Relaxed point defects in V2O5 (Pnma)

Each is one defect in a periodic cell, named by the atoms that it adds and removes. Nearby atoms may have rearranged, and its site needn't be the most stable one. Unless it was free, the lattice is the bulk crystal's, which may come from another functional.

Ru in place of one V atom (O60RuV23, charge +1), loosely relaxed in r2SCAN+rVV10:
84
Lattice="0 0 9.849 9.8973 0 0 0 10.6659 0" pbc="T T T"
Ru 3.836 0.89 0.174
V 3.68 4.471 0.296
V 3.678 7.969 0.289
O 0.643 6.221 0.427
O 4.244 6.22 0.392
O 0.646 9.763 0.448
O 0.642 2.679 0.453
O 4.328 2.698 0.49
O 4.321 9.743 0.474
V 0.674 0.888 1.101
O 7.175 2.782 1.13
V 0.67 4.447 1.068
O 7.1 6.227 1.084
V 0.673 7.996 1.066
O 7.161 9.655 1.125
O 2.388 0.888 1.405
O 2.395 4.452 1.52
O 2.397 7.991 1.518
O 4.841 0.882 2.35
O 4.892 4.501 2.442
O 4.893 7.947 2.444
O 9.829 0.885 2.518
O 9.793 4.461 2.462
O 9.794 7.985 2.459
O 7.303 0.888 3.461
O 7.348 4.452 3.506
O 7.349 7.989 3.504
V 5.585 0.887 3.795
O 2.134 2.669 3.774
O 2.114 6.223 3.794
O 2.134 9.772 3.776
V 5.629 4.455 3.865
V 5.63 7.989 3.866
O 5.526 2.657 4.425
O 5.53 9.785 4.432
O 9.195 2.666 4.536
O 5.571 6.221 4.514
O 9.195 9.776 4.537
O 9.189 6.221 4.586
V 8.639 0.888 4.705
V 8.645 4.44 4.761
V 8.644 8.002 4.761
V 1.245 2.663 5.097
V 1.245 6.222 5.129
V 1.246 9.779 5.099
O 0.691 0.888 5.285
O 4.304 0.887 5.316
O 0.699 4.437 5.307
O 0.699 8.005 5.309
O 4.342 4.438 5.397
O 4.344 8.005 5.402
O 7.78 0.888 6.045
V 4.252 2.656 5.976
V 4.266 6.22 6.018
V 4.254 9.786 5.98
O 7.778 4.413 6.098
O 7.775 8.029 6.096
O 2.535 2.642 6.366
O 2.545 6.22 6.384
O 2.537 9.802 6.368
O 0.091 2.641 7.406
O 4.995 2.598 7.398
O 0.094 6.219 7.374
O 5.005 6.216 7.439
O 0.093 9.802 7.403
O 4.997 9.848 7.402
O 7.496 2.603 8.389
O 7.502 6.221 8.357
O 7.499 9.837 8.386
O 3.017 0.897 8.615
V 9.229 2.663 8.809
O 2.813 4.388 8.808
V 9.225 6.221 8.774
O 2.803 8.043 8.805
V 9.232 9.779 8.806
O 9.256 4.444 9.398
O 5.658 4.453 9.45
O 5.651 7.988 9.44
O 9.259 7.998 9.395
O 9.277 0.887 9.455
O 5.696 0.888 9.591
V 6.222 6.222 9.602
V 6.274 2.76 9.665
V 6.269 9.681 9.654

Ru in place of one V atom (O60RuV23, charge +3), loosely relaxed in r2SCAN+rVV10:
84
Lattice="0 0 9.849 9.8973 0 0 0 10.6659 0" pbc="T T T"
V 3.693 4.489 0.3
V 3.693 7.954 0.301
Ru 3.798 0.888 0.445
O 0.674 2.619 0.445
O 4.194 6.221 0.421
O 0.675 9.822 0.445
O 4.302 2.619 0.493
O 0.675 6.221 0.471
O 4.304 9.823 0.495
V 0.495 0.888 1.044
O 7.148 2.672 0.963
O 7.146 9.769 0.964
V 0.686 4.447 1.075
O 7.054 6.222 1.069
V 0.687 7.995 1.076
O 2.377 0.887 1.495
O 2.405 4.355 1.521
O 2.406 8.086 1.523
O 4.827 0.888 2.357
O 4.883 4.415 2.399
O 9.787 4.423 2.448
O 4.883 8.027 2.399
O 9.787 8.02 2.449
O 9.672 0.888 2.456
O 7.283 0.889 3.518
O 7.331 4.425 3.498
O 7.332 8.014 3.496
O 2.082 2.626 3.718
O 2.109 6.221 3.728
O 2.077 9.816 3.714
V 5.583 0.887 3.826
V 5.615 4.44 3.835
V 5.616 8.001 3.836
O 5.509 6.22 4.433
O 5.513 2.649 4.451
O 9.197 6.22 4.537
O 5.515 9.792 4.452
O 9.177 2.661 4.562
O 9.176 9.781 4.562
V 8.63 0.887 4.778
V 8.639 4.45 4.754
V 8.638 7.99 4.753
V 1.238 2.663 5.069
V 1.258 6.221 5.074
V 1.237 9.78 5.068
O 0.673 0.888 5.291
O 0.706 4.437 5.273
O 0.705 8.004 5.272
O 4.361 0.887 5.383
O 4.386 4.43 5.422
O 4.389 8.011 5.423
V 4.273 2.663 6.023
V 4.281 6.221 6.016
V 4.275 9.779 6.024
O 7.771 0.888 6.116
O 7.784 4.467 6.095
O 7.781 7.974 6.093
O 2.554 2.641 6.324
O 2.556 6.222 6.335
O 2.555 9.799 6.321
O 0.153 2.643 7.395
O 0.114 6.221 7.394
O 0.155 9.797 7.396
O 4.971 2.604 7.488
O 5.002 6.22 7.453
O 4.971 9.84 7.489
O 7.533 2.698 8.252
O 7.534 9.742 8.253
O 7.526 6.222 8.371
V 9.244 2.678 8.762
O 2.833 4.374 8.811
V 9.253 6.221 8.79
O 2.83 8.071 8.814
V 9.244 9.762 8.762
O 2.935 0.888 8.856
O 9.17 0.887 9.415
O 9.304 4.429 9.402
O 9.304 8.012 9.403
O 5.627 0.888 9.488
V 6.272 2.723 9.478
O 5.612 4.434 9.455
O 5.611 8.009 9.455
V 6.271 9.719 9.479
V 6.214 6.221 9.568

Ru in place of one V atom (O60RuV23, atomic moments summing to 2.8 μB), loosely relaxed in r2SCAN+rVV10:
84
Lattice="0 0 9.849 9.8973 0 0 0 10.6659 0" pbc="T T T"
V 3.686 4.465 0.179
V 3.687 7.977 0.18
O 4.264 6.221 0.338
O 0.605 2.668 0.443
O 0.616 6.221 0.413
O 0.605 9.773 0.443
Ru 3.822 0.888 0.452
O 4.312 2.753 0.477
O 4.313 9.689 0.479
V 0.675 4.445 1.046
V 0.675 7.997 1.046
V 0.603 0.887 1.085
O 7.165 2.759 1.101
O 7.101 6.22 1.081
O 7.167 9.684 1.101
O 2.396 4.473 1.434
O 2.396 7.969 1.434
O 2.288 0.888 1.545
O 4.834 0.889 2.415
O 9.727 0.888 2.491
O 4.882 4.506 2.478
O 9.825 4.46 2.461
O 4.882 7.935 2.477
O 9.825 7.982 2.461
O 7.306 0.888 3.448
O 7.357 4.45 3.477
O 7.357 7.992 3.477
V 5.606 0.888 3.842
O 2.148 2.684 3.788
O 2.13 6.221 3.799
O 2.149 9.757 3.789
V 5.64 4.454 3.882
V 5.64 7.988 3.882
O 5.553 2.658 4.463
O 9.198 2.667 4.524
O 5.598 6.221 4.531
O 5.553 9.783 4.463
O 9.198 9.774 4.524
O 9.194 6.221 4.561
V 8.65 0.887 4.681
V 8.649 4.441 4.731
V 8.648 8 4.731
V 1.249 2.667 5.105
V 1.246 6.221 5.126
V 1.249 9.775 5.105
O 0.693 0.887 5.266
O 4.307 0.888 5.343
O 0.698 4.439 5.3
O 0.698 8.002 5.3
O 4.326 4.44 5.39
O 4.325 8.002 5.389
O 7.778 0.888 6.015
V 4.246 2.659 5.99
V 4.259 6.221 6.005
V 4.246 9.783 5.99
O 7.767 4.422 6.06
O 7.767 8.02 6.06
O 2.526 2.646 6.375
O 2.538 6.221 6.383
O 2.526 9.796 6.376
O 0.069 2.649 7.369
O 4.996 2.628 7.401
O 0.081 6.221 7.354
O 5.007 6.222 7.418
O 0.068 9.792 7.369
O 4.996 9.814 7.401
O 7.497 6.221 8.344
O 7.486 2.647 8.361
O 7.486 9.794 8.361
O 2.809 4.408 8.696
O 2.811 8.035 8.697
O 2.94 0.887 8.793
V 9.206 2.665 8.775
V 9.212 6.221 8.759
V 9.206 9.776 8.774
O 9.24 0.887 9.406
O 9.26 4.444 9.378
O 5.662 4.451 9.421
O 5.663 7.99 9.422
O 9.259 7.997 9.379
O 5.716 0.888 9.546
V 6.239 2.707 9.65
V 6.213 6.221 9.604
V 6.24 9.736 9.651

Ru in place of one V atom (O60RuV23, charge +2, atomic moments summing to 0.9 μB), loosely relaxed in r2SCAN+rVV10:
84
Lattice="0 0 9.849 9.8973 0 0 0 10.6659 0" pbc="T T T"
Ru 3.828 0.888 0.29
V 3.674 4.487 0.306
V 3.674 7.956 0.306
O 0.646 2.647 0.44
O 4.219 6.221 0.422
O 0.647 9.795 0.44
O 4.297 2.67 0.462
O 0.648 6.221 0.451
O 4.299 9.772 0.464
O 7.151 2.72 1.021
O 7.152 9.721 1.022
V 0.596 0.888 1.066
V 0.67 4.444 1.067
O 7.072 6.221 1.089
V 0.67 7.998 1.067
O 2.387 0.888 1.421
O 2.389 4.406 1.528
O 2.389 8.035 1.529
O 4.841 0.888 2.342
O 9.779 4.433 2.449
O 4.882 4.458 2.427
O 4.882 7.983 2.428
O 9.779 8.009 2.449
O 9.761 0.889 2.478
O 7.296 0.888 3.49
O 7.341 4.431 3.494
O 7.341 8.01 3.493
O 2.091 2.637 3.739
O 2.089 9.805 3.737
V 5.585 0.888 3.801
O 2.116 6.221 3.751
V 5.624 4.446 3.852
V 5.624 7.995 3.852
O 5.518 2.651 4.437
O 5.519 9.79 4.438
O 5.547 6.221 4.477
O 9.198 6.22 4.542
O 9.181 2.662 4.556
O 9.18 9.779 4.556
V 8.629 0.887 4.752
V 8.642 4.448 4.751
V 8.642 7.992 4.75
V 1.238 2.661 5.084
V 1.254 6.221 5.09
V 1.238 9.78 5.083
O 0.675 0.888 5.297
O 0.703 4.438 5.283
O 0.703 8.003 5.283
O 4.342 0.888 5.355
O 4.371 4.432 5.415
O 4.372 8.009 5.415
V 4.268 2.658 6.004
V 4.275 6.221 6.017
V 4.269 9.784 6.004
O 7.765 0.888 6.087
O 7.779 4.458 6.089
O 7.778 7.983 6.088
O 2.549 2.644 6.338
O 2.55 6.221 6.349
O 2.549 9.798 6.337
O 0.126 2.64 7.398
O 0.095 6.22 7.377
O 4.996 6.221 7.45
O 0.127 9.8 7.399
O 4.979 2.602 7.454
O 4.979 9.841 7.455
O 7.508 2.664 8.299
O 7.509 9.778 8.3
O 7.509 6.221 8.372
O 2.994 0.887 8.711
V 9.23 2.669 8.777
O 2.81 4.405 8.816
V 9.237 6.22 8.778
O 2.81 8.039 8.817
V 9.231 9.772 8.778
O 9.216 0.887 9.429
O 9.28 4.436 9.392
O 9.28 8.005 9.392
O 5.655 0.888 9.52
V 6.262 2.749 9.546
O 5.625 4.451 9.453
O 5.625 7.992 9.453
V 6.263 9.693 9.547
V 6.216 6.221 9.595

Ru in place of one V atom (O60RuV23, charge -3), loosely relaxed in r2SCAN+rVV10:
84
Lattice="0 0 9.849 9.8973 0 0 0 10.6659 0" pbc="T T T"
V 3.698 4.467 0.199
V 3.701 7.976 0.197
Ru 3.842 0.889 0.355
O 0.632 2.674 0.428
O 0.642 6.22 0.39
O 4.283 6.221 0.377
O 0.634 9.765 0.43
O 4.325 2.772 0.47
O 4.326 9.671 0.479
V 0.675 4.442 1.035
V 0.676 7.996 1.036
V 0.636 0.886 1.103
O 7.18 2.763 1.132
O 7.118 6.222 1.134
O 7.179 9.677 1.13
O 2.391 4.487 1.437
O 2.392 7.957 1.436
O 2.301 0.891 1.504
O 4.812 0.889 2.344
O 9.816 4.462 2.448
O 9.818 7.977 2.45
O 9.747 0.887 2.51
O 4.889 4.515 2.458
O 4.889 7.929 2.46
O 7.285 0.884 3.476
O 7.35 4.453 3.518
O 7.351 7.994 3.517
V 5.565 0.889 3.8
O 2.116 2.679 3.757
O 2.12 6.221 3.778
O 2.119 9.762 3.765
V 5.624 4.455 3.882
V 5.624 7.99 3.884
O 5.546 2.657 4.443
O 5.541 9.786 4.446
O 9.176 2.673 4.507
O 5.603 6.222 4.541
O 9.188 6.222 4.541
O 9.183 9.771 4.511
V 8.642 0.89 4.695
V 8.649 4.445 4.762
V 8.65 8 4.76
V 1.227 2.662 5.085
V 1.233 6.218 5.109
V 1.226 9.774 5.091
O 0.682 0.885 5.29
O 4.269 0.892 5.299
O 0.698 4.437 5.319
O 0.699 8 5.322
O 4.301 4.44 5.376
O 4.303 8.006 5.381
O 7.772 0.886 6.036
V 4.248 2.656 5.968
V 4.26 6.223 6
V 4.247 9.79 5.973
O 7.763 4.434 6.095
O 7.764 8.009 6.092
O 2.523 2.645 6.337
O 2.527 9.794 6.346
O 2.532 6.22 6.356
O 0.067 6.221 7.339
O 0.075 2.644 7.371
O 4.994 2.607 7.389
O 4.996 6.218 7.421
O 0.076 9.799 7.375
O 4.996 9.84 7.392
O 7.493 2.646 8.387
O 7.501 6.219 8.389
O 7.491 9.796 8.386
O 2.98 0.876 8.739
O 2.822 4.421 8.707
O 2.825 8.023 8.706
V 9.216 2.658 8.785
V 9.222 6.22 8.762
V 9.212 9.781 8.787
O 9.246 0.885 9.434
O 9.245 4.443 9.384
O 5.698 4.459 9.407
O 5.695 7.982 9.402
O 9.242 7.998 9.387
O 5.717 0.887 9.598
V 6.247 2.728 9.68
V 6.22 6.221 9.658
V 6.243 9.714 9.68

Mn in place of one V atom (MnO60V23, charge +2), loosely relaxed in r2SCAN+rVV10:
84
Lattice="0 0 9.849 9.8973 0 0 0 10.6659 0" pbc="T T T"
Mn 3.764 0.885 0.193
V 3.684 4.447 0.271
V 3.684 7.985 0.271
O 0.695 2.638 0.413
O 4.275 2.557 0.395
O 4.169 6.218 0.396
O 0.697 9.806 0.414
O 4.273 9.885 0.395
O 0.666 6.222 0.468
V 0.633 0.889 1.007
O 7.132 2.674 1.057
V 0.691 4.446 1.066
O 7.022 6.221 1.114
V 0.694 7.999 1.068
O 7.13 9.767 1.057
O 2.519 0.891 1.307
O 2.41 4.352 1.512
O 2.412 8.089 1.515
O 4.898 0.887 2.449
O 9.862 0.889 2.443
O 4.882 4.389 2.409
O 9.799 4.411 2.445
O 9.802 8.034 2.447
O 4.883 8.052 2.409
O 7.366 0.889 3.488
O 7.339 4.445 3.499
O 7.34 7.995 3.497
O 2.101 2.632 3.739
O 2.12 6.221 3.74
O 2.097 9.811 3.736
V 5.615 4.434 3.843
V 5.616 8.006 3.843
V 5.644 0.887 3.868
O 5.514 6.22 4.435
O 5.562 2.666 4.485
O 9.196 6.221 4.546
O 5.563 9.775 4.485
O 9.184 2.665 4.564
O 9.183 9.778 4.564
V 8.629 0.888 4.775
V 8.636 4.447 4.757
V 8.636 7.995 4.756
V 1.241 2.662 5.081
V 1.254 6.222 5.078
V 1.241 9.781 5.081
O 0.684 0.888 5.3
O 0.705 4.442 5.28
O 0.704 8.001 5.279
O 4.347 0.887 5.39
O 4.344 4.438 5.392
O 4.347 8.003 5.392
V 4.267 2.663 6.007
V 4.264 6.22 6.001
V 4.269 9.778 6.007
O 7.74 0.889 6.097
O 7.778 4.456 6.098
O 7.776 7.987 6.096
O 2.54 2.65 6.344
O 2.539 6.222 6.35
O 2.542 9.789 6.341
O 0.094 2.652 7.393
O 0.068 6.222 7.407
O 4.995 6.22 7.432
O 0.097 9.789 7.395
O 4.98 2.644 7.452
O 4.981 9.798 7.453
O 7.496 2.643 8.335
O 7.497 9.795 8.335
O 7.485 6.224 8.411
O 3.004 0.887 8.682
V 9.215 2.674 8.781
O 2.8 4.374 8.796
V 9.215 6.221 8.809
O 2.798 8.062 8.798
V 9.217 9.767 8.782
O 9.215 0.888 9.441
O 9.271 4.432 9.42
O 9.273 8.011 9.423
O 5.61 0.888 9.493
O 5.6 4.424 9.498
O 5.597 8.017 9.499
V 6.235 2.691 9.589
V 6.172 6.22 9.619
V 6.235 9.75 9.587

Mn in place of one V atom (MnO60V23, charge -1, atomic moments summing to 2.9 μB), loosely relaxed in r2SCAN+rVV10:
84
Lattice="0 0 9.849 9.8973 0 0 0 10.6659 0" pbc="T T T"
Mn 3.8 0.888 0.238
V 3.686 4.427 0.194
V 3.687 8.015 0.194
O 0.623 2.682 0.426
O 4.258 2.686 0.415
O 0.622 6.22 0.423
O 4.239 6.221 0.361
O 0.625 9.758 0.425
O 4.258 9.757 0.417
V 0.725 0.887 1.044
O 7.07 2.689 1.15
V 0.684 4.443 1.053
O 7.057 6.221 1.138
V 0.685 7.999 1.054
O 7.071 9.753 1.149
O 2.405 0.889 1.398
O 2.396 4.466 1.46
O 2.397 7.973 1.46
O 4.874 0.888 2.455
O 9.882 0.887 2.475
O 9.825 4.448 2.468
O 4.88 4.456 2.468
O 4.881 7.987 2.468
O 9.825 7.994 2.468
O 7.355 0.888 3.447
O 7.356 4.451 3.469
O 7.357 7.992 3.469
O 2.151 2.661 3.803
O 2.151 6.221 3.811
O 2.15 9.778 3.806
V 5.638 0.888 3.86
V 5.638 4.444 3.874
V 5.638 7.998 3.874
O 5.584 2.664 4.489
O 9.205 2.667 4.525
O 5.585 6.221 4.5
O 9.201 6.221 4.541
O 5.583 9.777 4.49
O 9.205 9.775 4.527
V 8.658 0.888 4.692
V 8.657 4.441 4.714
V 8.656 8.001 4.715
V 1.253 2.661 5.122
V 1.248 6.22 5.126
V 1.253 9.778 5.125
O 0.701 0.887 5.304
O 0.703 4.443 5.298
O 0.702 7.997 5.299
O 4.317 0.888 5.367
O 4.31 4.443 5.365
O 4.31 8 5.366
O 7.769 0.889 6.019
V 4.255 2.662 5.994
O 7.775 4.434 6.044
V 4.249 6.221 5.986
O 7.774 8.008 6.044
V 4.255 9.781 5.995
O 2.534 2.674 6.384
O 2.531 6.22 6.391
O 2.534 9.769 6.386
O 0.051 2.671 7.364
O 5.017 2.677 7.397
O 0.048 6.22 7.364
O 5.006 6.221 7.393
O 0.051 9.769 7.364
O 5.019 9.766 7.397
O 7.485 2.661 8.41
O 7.474 6.221 8.395
O 7.485 9.78 8.409
O 2.961 0.888 8.693
O 2.79 4.417 8.721
O 2.79 8.027 8.721
V 9.205 2.663 8.783
V 9.196 6.22 8.781
V 9.205 9.776 8.784
O 9.279 0.887 9.401
O 9.251 4.449 9.401
O 9.25 7.991 9.402
O 5.664 0.888 9.478
O 5.643 4.449 9.455
O 5.642 7.994 9.455
V 6.182 2.673 9.671
V 6.178 6.221 9.654
V 6.182 9.77 9.672

Mn in place of one V atom (MnO60V23, atomic moments summing to 2 μB), loosely relaxed in r2SCAN+rVV10:
84
Lattice="0 0 9.849 9.8973 0 0 0 10.6659 0" pbc="T T T"
Mn 3.805 0.888 0.176
V 3.666 4.445 0.185
V 3.666 7.996 0.183
O 0.655 2.671 0.421
O 4.226 2.694 0.361
O 0.612 6.221 0.435
O 4.24 6.221 0.361
O 4.225 9.748 0.358
O 0.655 9.77 0.42
V 0.751 0.888 1.041
V 0.685 4.444 1.057
O 7.066 6.222 1.135
V 0.685 7.998 1.056
O 7.052 2.714 1.158
O 7.051 9.727 1.157
O 2.482 0.888 1.361
O 2.397 4.467 1.465
O 2.398 7.975 1.464
O 0.031 0.888 2.47
O 4.892 0.887 2.457
O 4.883 4.443 2.458
O 9.824 4.437 2.466
O 4.883 8 2.459
O 9.824 8.006 2.465
O 7.373 0.887 3.453
O 7.358 4.451 3.475
O 7.358 7.991 3.475
O 2.143 2.658 3.79
O 2.145 6.22 3.799
O 2.143 9.782 3.79
V 5.653 0.888 3.863
V 5.637 4.443 3.867
V 5.637 7.999 3.868
O 5.587 2.664 4.487
O 9.203 2.664 4.539
O 5.573 6.221 4.486
O 9.202 6.221 4.549
O 5.587 9.778 4.489
O 9.203 9.778 4.54
V 8.651 0.888 4.721
V 8.652 4.441 4.725
V 8.652 8 4.726
V 1.254 2.663 5.114
V 1.25 6.22 5.12
V 1.254 9.778 5.114
O 0.701 0.887 5.301
O 0.705 4.44 5.296
O 0.705 8.001 5.296
O 4.326 0.888 5.366
O 4.316 4.439 5.368
O 4.316 8.002 5.369
O 7.754 0.888 6.04
V 4.261 2.662 5.988
V 4.251 6.221 5.983
V 4.261 9.78 5.988
O 7.776 4.434 6.058
O 7.777 8.008 6.059
O 2.538 2.658 6.377
O 2.533 6.22 6.384
O 2.538 9.783 6.378
O 0.047 2.655 7.384
O 5.011 2.66 7.401
O 0.052 6.22 7.377
O 5.006 6.22 7.392
O 0.047 9.785 7.383
O 5.011 9.783 7.402
O 7.471 2.616 8.429
O 7.476 6.221 8.395
O 7.471 9.825 8.427
O 3.009 0.89 8.646
O 2.759 4.451 8.721
O 2.758 7.99 8.72
V 9.203 2.661 8.8
V 9.196 6.22 8.787
V 9.203 9.779 8.8
O 9.284 0.887 9.435
O 9.249 4.438 9.406
O 9.249 8.003 9.405
O 5.636 4.453 9.456
O 5.636 7.989 9.455
O 5.61 0.888 9.558
V 6.177 2.704 9.674
V 6.187 6.221 9.653
V 6.177 9.739 9.672

Mn in place of one V atom (MnO120V47, charge +1, atomic moments summing to 1 μB), loosely relaxed in r2SCAN+rVV10:
168
Lattice="-9.8973 0 9.849 9.8973 0 9.849 0 10.6659 9.849" pbc="T T T"
O 0.058 0.889 2.452
O -2.515 0.889 3.467
O -0.689 2.663 4.543
V -1.24 0.889 4.741
V 1.262 2.664 5.108
O 0.707 0.889 5.3
O 0.707 4.442 5.29
O 4.33 0.889 5.377
O -2.13 0.889 6.064
O 2.543 2.667 6.372
O -4.889 2.659 7.418
O 0.078 2.666 7.381
O 0.057 6.222 7.38
O -2.411 2.644 8.385
O -2.421 6.207 8.406
O -6.847 0.888 8.545
O 2.81 0.889 8.722
O 2.805 4.44 8.723
V -0.674 2.664 8.789
V -0.695 6.22 8.789
O -0.628 0.889 9.4
O -0.631 4.44 9.404
O -0.639 8.001 9.41
O -4.287 0.889 9.486
O 5.644 0.888 9.48
O -4.276 4.433 9.494
V -3.682 2.708 9.629
V 6.193 2.664 9.657
V -3.712 6.231 9.656
Mn -6.093 0.888 9.901
V 3.694 0.888 10.049
V 3.687 4.434 10.051
O -5.651 2.606 10.214
O 4.245 2.666 10.231
O 4.225 6.229 10.232
O 0.63 2.665 10.289
O 0.625 6.225 10.294
O 0.665 9.776 10.258
V -9.161 0.889 10.856
V 0.691 0.889 10.915
V 0.683 4.442 10.914
V 0.682 7.998 10.902
O -2.809 2.68 10.962
O 7.081 2.667 10.98
O -2.833 6.218 10.985
O -7.377 0.889 11.088
O 2.409 0.888 11.31
O 2.402 4.445 11.309
O 2.406 8.017 11.339
O -5.003 0.889 12.313
O -0.065 0.889 12.321
O 4.895 0.889 12.313
O -5.018 4.425 12.292
O -0.074 4.442 12.32
O 4.883 4.444 12.305
O -0.086 8.017 12.302
O 4.878 8.019 12.292
O -2.531 0.889 13.323
O -2.543 4.444 13.325
O 7.361 4.445 13.322
O -2.537 7.998 13.321
O -7.753 2.654 13.628
O 2.134 2.671 13.63
O -7.756 6.222 13.635
O 2.141 6.22 13.634
O 2.144 9.79 13.627
V -4.252 0.889 13.72
V 5.661 0.889 13.717
V -4.265 4.44 13.707
V 5.641 4.446 13.714
V -4.256 7.997 13.713
V 5.632 8.004 13.707
O -4.314 2.67 14.34
O 5.587 2.667 14.341
O -4.324 6.219 14.329
O 5.573 6.225 14.33
O -4.311 9.777 14.341
O -0.695 2.668 14.4
O -0.694 6.223 14.396
O -0.689 9.78 14.391
V -1.248 0.889 14.584
V -1.25 4.445 14.581
V 8.653 4.441 14.579
V -1.245 8.002 14.577
V 1.252 2.669 14.957
V -8.642 6.22 14.96
V 1.256 6.223 14.96
V 1.262 9.78 14.955
O 0.706 0.889 15.144
O 0.703 4.444 15.149
O 0.707 8.002 15.138
O 4.342 0.889 15.226
O -5.573 4.445 15.219
O 4.331 4.44 15.225
O -5.567 8.003 15.225
O 4.324 7.998 15.219
V -5.63 2.666 15.841
V 4.272 2.667 15.841
V -5.635 6.22 15.84
V 4.262 6.224 15.84
V -5.626 9.776 15.841
V 4.266 9.778 15.842
O -2.133 0.888 15.91
O -2.13 4.447 15.91
O 7.773 4.435 15.91
O -2.124 8.009 15.908
O 7.767 7.997 15.909
O 2.549 2.653 16.22
O -7.356 6.227 16.225
O 2.541 6.216 16.225
O 2.542 9.777 16.22
O 0.066 2.657 17.232
O 0.057 6.221 17.229
O 0.078 9.777 17.229
O -4.885 2.669 17.256
O -4.888 6.226 17.255
O 5.01 6.218 17.255
O -4.89 9.783 17.267
O 5.012 9.774 17.257
O -2.413 2.66 18.246
O -2.412 9.8 18.233
O 7.485 9.783 18.246
O -2.421 6.236 18.254
V -0.696 2.671 18.636
O 2.788 4.426 18.615
V -0.696 6.223 18.637
O -7.11 8.017 18.616
O 2.804 8.004 18.571
V -0.675 9.779 18.636
V 9.202 9.773 18.636
O -0.624 0.889 19.285
O -4.26 4.448 19.331
O -0.639 4.443 19.26
O -4.276 8.01 19.343
O -0.632 8.004 19.252
O 5.636 7.996 19.331
V -3.712 6.213 19.504
V -3.683 9.736 19.477
V 6.193 9.78 19.506
V 3.679 4.455 19.938
V -6.219 7.988 19.939
V 3.687 8.009 19.899
O 0.664 2.668 20.107
O 0.625 6.219 20.142
O 4.224 6.215 20.081
O -5.651 9.837 20.063
O 0.629 9.779 20.137
O 4.244 9.778 20.08
V 0.682 4.447 20.752
O -2.833 6.225 20.833
V 0.682 8.002 20.762
O -2.81 9.764 20.81
O 7.081 9.776 20.829
O 2.406 4.427 21.187
O 2.401 7.999 21.157
O -0.085 4.427 22.152
O -0.075 8.002 22.168
O 4.882 8 22.154
O -2.544 7.999 23.172
O 2.133 9.773 23.476
O -0.695 6.22 24.245
O -4.315 9.774 24.189
O -0.695 9.776 24.247
V -1.25 7.998 24.429
V 1.251 9.776 24.803
O 0.703 8 24.996
O 2.548 9.79 26.067
O 0.066 9.787 27.08

C in place of one O atom (CO59V24, charge -2), loosely relaxed in r2SCAN+rVV10:
84
Lattice="0 0 9.849 9.8973 0 0 0 10.6659 0" pbc="T T T"
V 3.71 0.889 0.207
V 3.708 4.445 0.214
V 3.708 8.002 0.217
O 0.649 2.67 0.435
O 4.254 2.667 0.37
O 0.651 6.224 0.434
O 4.257 6.222 0.385
O 0.651 9.777 0.434
O 4.255 9.778 0.375
V 0.7 0.89 1.057
O 7.081 2.66 1.091
V 0.702 4.447 1.058
O 7.095 6.221 1.103
V 0.7 8.001 1.059
O 7.081 9.782 1.089
O 2.422 0.892 1.457
O 2.419 4.45 1.468
O 2.417 7.993 1.469
O 4.938 0.889 2.404
O 4.881 4.437 2.419
O 4.879 8.001 2.42
O 9.827 0.889 2.452
O 9.831 4.453 2.455
O 9.829 7.995 2.456
O 7.344 4.454 3.442
O 7.343 7.989 3.443
O 7.348 0.877 3.55
O 2.12 2.665 3.744
O 2.118 9.783 3.733
V 5.67 0.886 3.844
V 5.635 4.435 3.84
O 2.03 6.221 3.76
V 5.635 8.003 3.84
O 5.563 2.678 4.466
O 9.155 2.705 4.508
O 5.574 6.219 4.455
O 9.118 6.225 4.511
O 9.155 9.746 4.51
O 5.559 9.76 4.467
V 8.613 4.452 4.747
V 8.616 8.012 4.747
V 8.76 0.902 4.897
V 1.236 2.67 5.087
V 1.192 6.222 5.124
V 1.24 9.773 5.079
O 4.34 4.459 5.345
O 4.342 7.978 5.347
C 0.743 0.887 5.413
O 4.349 0.887 5.384
O 0.608 4.495 5.356
O 0.611 7.95 5.353
V 4.255 2.666 5.993
V 4.26 6.219 5.97
V 4.258 9.773 5.992
O 7.69 4.447 6.055
O 7.693 8.008 6.054
O 7.881 0.904 6.238
O 2.541 6.22 6.341
O 2.576 2.773 6.369
O 2.576 9.667 6.36
O 0.102 2.714 7.404
O 5.021 2.687 7.411
O 0.07 6.223 7.409
O 5.001 6.22 7.398
O 0.104 9.731 7.404
O 5.019 9.754 7.412
O 7.499 2.695 8.377
O 7.483 6.223 8.381
O 7.5 9.755 8.374
O 2.816 0.886 8.733
O 2.805 4.456 8.747
O 2.807 7.992 8.748
V 9.215 2.671 8.795
V 9.199 6.223 8.807
V 9.215 9.774 8.794
O 5.649 0.888 9.434
O 9.264 0.889 9.41
O 9.254 4.449 9.431
O 9.254 7.998 9.433
O 5.646 4.448 9.459
O 5.645 7.997 9.461
V 6.195 2.666 9.611
V 6.195 6.221 9.633
V 6.195 9.777 9.609
